Relaxed crystal structures

CuAc2O4 (I4/mmm), relaxed in r2SCAN+rVV10:
{"group": "I4/mmm", "cell": {"a": 3.822, "c": 13.814}, "sites": [["Cu", "2a", 0, 0, 0], ["Ac", "4e", 0, 0, 0.362], ["O", "4c", 0, 0.5, 0], ["O", "4e", 0, 0, 0.1819]]}

LaCuAcO4 (I4mm), relaxed in r2SCAN+rVV10:
{"group": "I4mm", "cell": {"a": 3.792, "c": 13.501}, "sites": [["Cu", "2a", 0, 0, 0], ["La", "2a", 0, 0, 0.3692], ["Ac", "2a", 0, 0, 0.6458], ["O", "4b", 0, 0.5, 0.0032], ["O", "2a", 0, 0, 0.1939], ["O", "2a", 0, 0, 0.8268]]}

Ca3Cu2O4Br2 (I4/mmm), relaxed in r2SCAN+rVV10:
{"group": "I4/mmm", "cell": {"a": 3.838, "c": 23.415}, "sites": [["Ca", "2b", 0, 0, 0.5], ["Ca", "4e", 0, 0, 0.3674], ["Cu", "4e", 0, 0, 0.0652], ["O", "8g", 0, 0.5, 0.0675], ["Br", "4e", 0, 0, 0.1922]]}

Ca3Cu2O4F2 (I4/mmm), relaxed in r2SCAN:
{"group": "I4/mmm", "cell": {"a": 3.835, "c": 18.114}, "sites": [["Ca", "2b", 0, 0, 0.5], ["Ca", "4e", 0, 0, 0.3247], ["Cu", "4e", 0, 0, 0.0852], ["O", "8g", 0, 0.5, 0.0875], ["F", "4d", 0, 0.5, 0.25]]}
